Relaxed structures: bilayer CdI2 (group 166)

The layers stand free in vacuum.

One layer alone (CdI2), relaxed in r2SCAN+rVV10:
3
Lattice="4.2448 0 0 -2.1224 3.6761 0 0 0 25.92" pbc="T T F"
I 2.122 1.225 14.696
Cd 0 2.451 16.418
I 0 0 18.139
